Relaxed structures: CaY2Se4

In CaY2Se4, one Se atom in 16 (4-fold site) was replaced by As, Sb or Bi. All runs used one cell of 28 atoms, in which the atoms and the lattice relaxed.

CaY2Se4 (P2/m), relaxed in HSE06:
{"group": "P2/m", "cell": {"a": 7.035, "b": 4.13, "c": 7.205, "beta": 107.77}, "sites": [["Ca", "1a", 0, 0, 0], ["Se", "2m", 0.2393, 0, 0.7302], ["Se", "2n", 0.2585, 0.5, 0.2591], ["Y", "1f", 0, 0.5, 0.5], ["Y", "1g", 0.5, 0, 0.5]]}

CaY2Se4 (P2/m), relaxed in r2SCAN+D3(BJ)-ATM:
{"group": "P2/m", "cell": {"a": 7.015, "b": 4.115, "c": 7.133, "beta": 108.06}, "sites": [["Ca", "1a", 0, 0, 0], ["Se", "2m", 0.2417, 0, 0.7339], ["Se", "2n", 0.2581, 0.5, 0.2564], ["Y", "1f", 0, 0.5, 0.5], ["Y", "1g", 0.5, 0, 0.5]]}

CaY2Se4 (P2/m), relaxed in r2SCAN0:
{"group": "P2/m", "cell": {"a": 7.036, "b": 4.13, "c": 7.182, "beta": 107.9}, "sites": [["Ca", "1a", 0, 0, 0], ["Se", "2m", 0.2395, 0, 0.7307], ["Se", "2n", 0.258, 0.5, 0.2587], ["Y", "1f", 0, 0.5, 0.5], ["Y", "1g", 0.5, 0, 0.5]]}

As substituting for Se (4-fold site) in CaY2Se4 (P2/m), 1 in 16, spin-polarized, relaxed in HSE06:
28
Lattice="4.7982 0 6.8375 -7.0366 8.3141 0.0152 -7.0366 -8.3141 0.0152" pbc="T T T"
Ca -0.003 0 0.002
Se -5.813 -6.211 1.772
Se -2.293 -4.187 1.848
Se -5.796 -2.066 1.786
Se -9.325 0 1.849
Se -5.796 2.066 1.786
Se -2.293 4.187 1.848
Se -5.813 6.211 1.772
Se -2.206 0 1.965
Y -4.64 -4.158 3.428
Y -8.155 -2.057 3.439
Y -11.682 0 3.402
Y -4.634 0 3.446
Y -8.155 2.057 3.439
Y -4.64 4.158 3.428
Y -1.105 -2.173 3.453
Y -1.105 2.173 3.453
Se -6.969 -4.104 5.034
Se -6.978 0 5.023
As 0.012 0 4.962
Se -6.969 4.104 5.034
Se -3.48 -6.249 5.071
Se -3.487 -2.104 5.071
Se -3.487 2.104 5.071
Se -3.48 6.249 5.071
Ca -2.242 -4.156 6.848
Ca -2.277 0 6.838
Ca -2.242 4.156 6.848

As substituting for Se (4-fold site) in CaY2Se4 (P2/m), 1 in 16, spin-polarized, relaxed in PBEsol:
28
Lattice="4.7362 0 6.7329 -6.9532 8.1887 0.0203 -6.9532 -8.1887 0.0203" pbc="T T T"
Ca 0 0 0
Se -5.732 -6.121 1.729
Se -5.72 -2.037 1.746
Se -5.72 2.037 1.746
Se -5.732 6.121 1.729
Se -2.275 -4.114 1.797
Se -9.228 0 1.803
Se -2.275 4.114 1.797
Se -2.222 0 1.873
Y -4.588 -4.095 3.383
Y -1.095 -2.106 3.397
Y -8.064 -2.031 3.395
Y -11.55 0 3.375
Y -4.588 0 3.402
Y -8.064 2.031 3.395
Y -1.095 2.106 3.397
Y -4.588 4.095 3.383
As 0.034 0 4.926
Se -3.451 -6.15 5.024
Se -6.881 -4.057 4.99
Se -3.458 -2.065 5.02
Se -6.89 0 4.984
Se -3.458 2.065 5.02
Se -6.881 4.057 4.99
Se -3.451 6.15 5.024
Ca -2.218 -4.091 6.748
Ca -2.241 0 6.742
Ca -2.218 4.091 6.748

As substituting for Se (4-fold site) in CaY2Se4 (P2/m), 1 in 16, spin-polarized, relaxed in r2SCAN:
28
Lattice="4.8026 0 6.8094 -7.0475 8.3177 0.0183 -7.0475 -8.3177 0.0183" pbc="T T T"
Ca 0 0 0.002
Se -5.822 -6.215 1.76
Se -2.298 -4.185 1.834
Se -5.807 -2.067 1.774
Se -9.342 0 1.837
Se -5.807 2.067 1.774
Se -2.298 4.185 1.834
Se -5.822 6.215 1.76
Se -2.222 0 1.936
Y -4.648 -4.159 3.418
Y -1.108 -2.164 3.44
Y -8.17 -2.06 3.429
Y -11.702 0 3.399
Y -4.645 0 3.437
Y -8.17 2.06 3.429
Y -1.108 2.164 3.44
Y -4.648 4.159 3.418
Se -6.982 -4.109 5.026
Se -6.99 0 5.017
As 0.014 0 4.95
Se -6.982 4.109 5.026
Se -3.485 -6.251 5.064
Se -3.493 -2.103 5.063
Se -3.493 2.103 5.063
Se -3.485 6.251 5.064
Ca -2.248 -4.158 6.823
Ca -2.28 0 6.814
Ca -2.248 4.158 6.823

As substituting for Se (4-fold site) in CaY2Se4 (P2/m), 1 in 16, spin-polarized, relaxed in r2SCAN+D3(BJ)-ATM:
28
Lattice="4.7785 0 6.7536 -7.0187 8.278 0.0227 -7.0187 -8.278 0.0227" pbc="T T T"
Ca -0.001 0 0.002
Se -5.795 -6.187 1.74
Se -5.795 6.187 1.74
Se -2.297 -4.163 1.805
Se -5.78 -2.058 1.753
Se -9.312 0 1.814
Se -5.78 2.058 1.753
Se -2.297 4.163 1.805
Se -2.225 0 1.903
Y -4.632 -4.139 3.395
Y -8.139 -2.051 3.408
Y -1.106 -2.148 3.413
Y -11.655 0 3.381
Y -4.628 0 3.413
Y -8.139 2.051 3.408
Y -1.106 2.148 3.413
Y -4.632 4.139 3.395
As 0.021 0 4.93
Se -3.479 -6.22 5.038
Se -6.951 -4.092 5.008
Se -3.485 -2.091 5.036
Se -6.959 0 4.998
Se -3.485 2.091 5.036
Se -6.951 4.092 5.008
Se -3.479 6.22 5.038
Ca -2.244 -4.138 6.772
Ca -2.272 0 6.764
Ca -2.244 4.138 6.772

As substituting for Se (4-fold site) in CaY2Se4 (P2/m), 1 in 16, spin-polarized, relaxed in r2SCAN0:
28
Lattice="4.797 0 6.8092 -7.0398 8.3113 0.0186 -7.0398 -8.3113 0.0186" pbc="T T T"
Ca -0.003 0 0.002
Se -5.82 -6.211 1.767
Se -2.294 -4.183 1.84
Se -5.804 -2.066 1.779
Se -9.33 0 1.844
Se -5.804 2.066 1.779
Se -2.294 4.183 1.84
Se -5.82 6.211 1.767
Se -2.215 0 1.947
Y -4.643 -4.156 3.417
Y -1.108 -2.165 3.441
Y -8.16 -2.059 3.431
Y -11.685 0 3.394
Y -4.637 0 3.433
Y -8.16 2.059 3.431
Y -1.108 2.165 3.441
Y -4.643 4.156 3.417
Se -6.975 -4.106 5.021
Se -6.984 0 5.01
As 0.017 0 4.954
Se -6.975 4.106 5.021
Se -3.48 -6.246 5.055
Se -3.488 -2.102 5.056
Se -3.488 2.102 5.056
Se -3.48 6.246 5.055
Ca -2.247 -4.155 6.823
Ca -2.284 0 6.815
Ca -2.247 4.155 6.823

Sb substituting for Se (4-fold site) in CaY2Se4 (P2/m), 1 in 16, spin-polarized, relaxed in HSE06:
28
Lattice="4.818 0 6.8856 -7.0918 8.2222 0.0335 -7.0918 -8.2222 0.0335" pbc="T T T"
Ca -7.238 0 0.066
Se -5.889 -6.169 1.8
Se -5.887 -2.069 1.835
Se -5.887 2.069 1.835
Se -5.889 6.169 1.8
Se -2.319 -4.115 1.868
Se -9.378 0 1.932
Se -2.337 0 1.868
Se -2.319 4.115 1.868
Y -1.167 -2.043 3.42
Y -11.719 0 3.424
Y -1.167 2.043 3.42
Y -4.688 -4.125 3.453
Y -8.207 -2.081 3.516
Y -4.703 0 3.455
Y -8.207 2.081 3.516
Y -4.688 4.125 3.453
Se -3.473 -6.149 5.098
Se -7.036 -4.187 5.077
Se -3.523 -2.064 5.089
Se -7.04 0 5.082
Se -3.523 2.064 5.089
Se -7.036 4.187 5.077
Se -3.473 6.149 5.098
Sb 0.263 0 5.421
Ca -2.279 -4.095 6.9
Ca 4.785 0 6.861
Ca -2.279 4.095 6.9

Sb substituting for Se (4-fold site) in CaY2Se4 (P2/m), 1 in 16, spin-polarized, relaxed in PBEsol (doubtful):
28
Lattice="4.6944 0 6.6902 -6.9841 8.1855 0.0848 -6.9841 -8.1855 0.0848" pbc="T T T"
Ca -7.128 0 0.118
Se -5.807 -6.131 1.786
Se -2.319 -4.106 1.803
Se -5.802 -2.049 1.808
Se -2.3 0 1.826
Se -5.802 2.049 1.808
Se -2.319 4.106 1.803
Se -5.807 6.131 1.786
Se -9.294 0 1.906
Y -4.644 -4.098 3.413
Y -1.151 -2.093 3.38
Y -11.583 0 3.439
Y -4.655 0 3.416
Y -1.151 2.093 3.38
Y -4.644 4.098 3.413
Y -8.118 -2.052 3.481
Y -8.118 2.052 3.481
Se -3.468 -6.129 5.032
Se -3.505 -2.059 5.019
Se -6.944 0 5.049
Se -3.505 2.059 5.019
Se -3.468 6.129 5.032
Se -6.938 -4.095 5.054
Se -6.938 4.095 5.054
Sb 0.162 0 5.243
Ca -2.288 -4.082 6.755
Ca -9.286 0 6.837
Ca -2.288 4.082 6.755

Sb substituting for Se (4-fold site) in CaY2Se4 (P2/m), 1 in 16, spin-polarized, relaxed in r2SCAN:
28
Lattice="4.8232 0 6.8598 -7.105 8.2304 0.0373 -7.105 -8.2304 0.0373" pbc="T T T"
Ca -7.247 0 0.072
Se -5.9 -6.174 1.789
Se -5.9 -2.071 1.827
Se -5.9 2.071 1.827
Se -5.9 6.174 1.789
Se -2.327 -4.12 1.852
Se -9.399 0 1.919
Se -2.34 0 1.858
Se -2.327 4.12 1.852
Y -4.698 -4.128 3.445
Y -1.171 -2.047 3.409
Y -11.742 0 3.417
Y -4.712 0 3.449
Y -1.171 2.047 3.409
Y -4.698 4.128 3.445
Y -8.226 -2.081 3.509
Y -8.226 2.081 3.509
Se -3.48 -6.156 5.091
Se -7.051 -4.188 5.074
Se -3.53 -2.066 5.084
Se -7.055 0 5.079
Se -3.53 2.066 5.084
Se -7.051 4.188 5.074
Se -3.48 6.156 5.091
Sb 0.251 0 5.394
Ca 4.792 0 6.837
Ca -2.287 -4.1 6.879
Ca -2.287 4.1 6.879

Sb substituting for Se (4-fold site) in CaY2Se4 (P2/m), 1 in 16, spin-polarized, relaxed in r2SCAN+D3(BJ)-ATM:
28
Lattice="4.7985 0 6.8042 -7.0733 8.1922 0.0402 -7.0733 -8.1922 0.0402" pbc="T T T"
Ca -7.212 0 0.073
Se -5.87 -6.144 1.766
Se -2.323 -4.099 1.823
Se -5.871 -2.06 1.804
Se -2.336 0 1.831
Se -5.871 2.06 1.804
Se -2.323 4.099 1.823
Se -5.87 6.144 1.766
Se -9.364 0 1.893
Y -4.679 -4.108 3.419
Y -1.165 -2.036 3.385
Y -11.692 0 3.394
Y -4.692 0 3.425
Y -1.165 2.036 3.385
Y -4.679 4.108 3.419
Y -8.191 -2.071 3.485
Y -8.191 2.071 3.485
Se -3.473 -6.128 5.061
Se -7.015 -4.168 5.055
Se -3.522 -2.056 5.056
Se -7.021 0 5.059
Se -3.522 2.056 5.056
Se -7.015 4.168 5.055
Se -3.473 6.128 5.061
Sb 0.257 0 5.368
Ca -2.282 -4.082 6.826
Ca 4.767 0 6.782
Ca -2.282 4.082 6.826

Sb substituting for Se (4-fold site) in CaY2Se4 (P2/m), 1 in 16, spin-polarized, relaxed in r2SCAN0:
28
Lattice="4.8171 0 6.8582 -7.0952 8.2261 0.0368 -7.0952 -8.2261 0.0368" pbc="T T T"
Ca -7.24 0 0.07
Se -5.893 -6.172 1.796
Se -5.893 -2.07 1.831
Se -5.893 2.07 1.831
Se -5.893 6.172 1.796
Se -2.322 -4.116 1.858
Se -9.384 0 1.924
Se -2.336 0 1.861
Se -2.322 4.116 1.858
Y -4.692 -4.126 3.445
Y -1.17 -2.044 3.408
Y -11.723 0 3.416
Y -4.706 0 3.445
Y -1.17 2.044 3.408
Y -4.692 4.126 3.445
Y -8.213 -2.081 3.506
Y -8.213 2.081 3.506
Se -3.472 -6.153 5.083
Se -7.044 -4.184 5.063
Se -3.524 -2.065 5.077
Se -7.046 0 5.068
Se -3.524 2.065 5.077
Se -7.044 4.184 5.063
Se -3.472 6.153 5.083
Sb 0.253 0 5.396
Ca 4.787 0 6.834
Ca -2.283 -4.098 6.877
Ca -2.283 4.098 6.877

Bi substituting for Se (4-fold site) in CaY2Se4 (P2/m), 1 in 16, spin-polarized, relaxed in HSE06:
28
Lattice="4.8141 0 6.8865 -7.0992 8.2256 0.0429 -7.0992 -8.2256 0.0429" pbc="T T T"
Ca -7.284 0 0.073
Se -5.905 -6.171 1.805
Se -5.904 -2.07 1.842
Se -5.904 2.07 1.842
Se -5.905 6.171 1.805
Se -2.324 -4.116 1.872
Se -9.393 0 1.949
Se -2.334 0 1.886
Se -2.324 4.116 1.872
Y -1.17 -2.048 3.429
Y -11.732 0 3.421
Y -1.17 2.048 3.429
Y -4.699 -4.126 3.456
Y -8.219 -2.084 3.531
Y -4.716 0 3.458
Y -8.219 2.084 3.531
Y -4.699 4.126 3.456
Se -3.479 -6.15 5.098
Se -7.044 -4.185 5.092
Se -3.535 -2.066 5.09
Se -7.052 0 5.093
Se -3.535 2.066 5.09
Se -7.044 4.185 5.092
Se -3.479 6.15 5.098
Bi 0.312 0 5.525
Ca -2.293 -4.097 6.905
Ca 4.775 0 6.855
Ca -2.293 4.097 6.905

Bi substituting for Se (4-fold site) in CaY2Se4 (P2/m), 1 in 16, spin-polarized, relaxed in PBEsol:
28
Lattice="4.7183 0 6.7321 -7.0025 8.1488 0.0733 -7.0025 -8.1488 0.0733" pbc="T T T"
Ca -7.182 0 0.112
Se -5.827 -6.11 1.777
Se -2.317 -4.083 1.811
Se -5.824 -2.043 1.808
Se -2.315 0 1.829
Se -5.824 2.043 1.808
Se -2.317 4.083 1.811
Se -5.827 6.11 1.777
Se -9.302 0 1.917
Y -4.652 -4.082 3.411
Y -1.16 -2.059 3.376
Y -11.594 0 3.413
Y -4.667 0 3.418
Y -1.16 2.059 3.376
Y -4.652 4.082 3.411
Y -8.128 -2.054 3.495
Y -8.128 2.054 3.495
Se -3.466 -6.096 5.039
Se -3.509 -2.047 5.027
Se -3.509 2.047 5.027
Se -3.466 6.096 5.039
Se -6.948 -4.116 5.061
Se -6.959 0 5.061
Se -6.948 4.116 5.061
Bi 0.264 0 5.416
Ca 4.69 0 6.702
Ca -2.287 -4.06 6.778
Ca -2.287 4.06 6.778

Bi substituting for Se (4-fold site) in CaY2Se4 (P2/m), 1 in 16, spin-polarized, relaxed in r2SCAN:
28
Lattice="4.8184 0 6.8594 -7.1115 8.2338 0.0469 -7.1115 -8.2338 0.0469" pbc="T T T"
Ca -7.29 0 0.08
Se -5.916 -6.176 1.794
Se -5.917 -2.072 1.833
Se -5.917 2.072 1.833
Se -5.916 6.176 1.794
Se -2.332 -4.121 1.856
Se -9.412 0 1.935
Se -2.338 0 1.876
Se -2.332 4.121 1.856
Y -4.708 -4.129 3.447
Y -1.174 -2.052 3.417
Y -11.753 0 3.412
Y -1.174 2.052 3.417
Y -4.708 4.129 3.447
Y -8.237 -2.085 3.522
Y -4.726 0 3.453
Y -8.237 2.085 3.522
Se -3.487 -6.156 5.09
Se -7.059 -4.186 5.089
Se -3.542 -2.068 5.084
Se -7.067 0 5.089
Se -3.542 2.068 5.084
Se -7.059 4.186 5.089
Se -3.487 6.156 5.09
Bi 0.303 0 5.499
Ca 4.781 0 6.83
Ca -2.302 -4.102 6.883
Ca -2.302 4.102 6.883

Bi substituting for Se (4-fold site) in CaY2Se4 (P2/m), 1 in 16, spin-polarized, relaxed in r2SCAN+D3(BJ)-ATM:
28
Lattice="4.7945 0 6.8047 -7.0807 8.1966 0.0497 -7.0807 -8.1966 0.0497" pbc="T T T"
Ca -7.255 0 0.081
Se -5.887 -6.147 1.771
Se -2.328 -4.101 1.828
Se -5.889 -2.061 1.811
Se -2.335 0 1.847
Se -5.889 2.061 1.811
Se -2.328 4.101 1.828
Se -5.887 6.147 1.771
Se -9.378 0 1.909
Y -4.689 -4.11 3.422
Y -1.168 -2.041 3.393
Y -11.705 0 3.389
Y -4.706 0 3.429
Y -1.168 2.041 3.393
Y -4.689 4.11 3.422
Y -8.203 -2.075 3.5
Y -8.203 2.075 3.5
Se -3.48 -6.129 5.061
Se -7.024 -4.167 5.07
Se -3.533 -2.059 5.057
Se -7.033 0 5.07
Se -3.533 2.059 5.057
Se -7.024 4.167 5.07
Se -3.48 6.129 5.061
Bi 0.307 0 5.471
Ca -2.297 -4.084 6.831
Ca 4.757 0 6.775
Ca -2.297 4.084 6.831

Bi substituting for Se (4-fold site) in CaY2Se4 (P2/m), 1 in 16, spin-polarized, relaxed in r2SCAN0:
28
Lattice="4.8143 0 6.86 -7.1032 8.229 0.0453 -7.1032 -8.229 0.0453" pbc="T T T"
Ca -7.283 0 0.077
Se -5.909 -6.173 1.801
Se -5.91 -2.071 1.838
Se -5.91 2.071 1.838
Se -5.909 6.173 1.801
Se -2.328 -4.116 1.862
Se -9.399 0 1.939
Se -2.335 0 1.877
Se -2.328 4.116 1.862
Y -4.702 -4.127 3.448
Y -1.173 -2.048 3.417
Y -11.736 0 3.413
Y -4.719 0 3.449
Y -1.173 2.048 3.417
Y -4.702 4.127 3.448
Y -8.225 -2.085 3.52
Y -8.225 2.085 3.52
Se -3.478 -6.153 5.083
Se -7.054 -4.182 5.077
Se -3.536 -2.068 5.078
Se -7.059 0 5.078
Se -3.536 2.068 5.078
Se -7.054 4.182 5.077
Se -3.478 6.153 5.083
Bi 0.299 0 5.492
Ca 4.779 0 6.83
Ca -2.297 -4.1 6.883
Ca -2.297 4.1 6.883
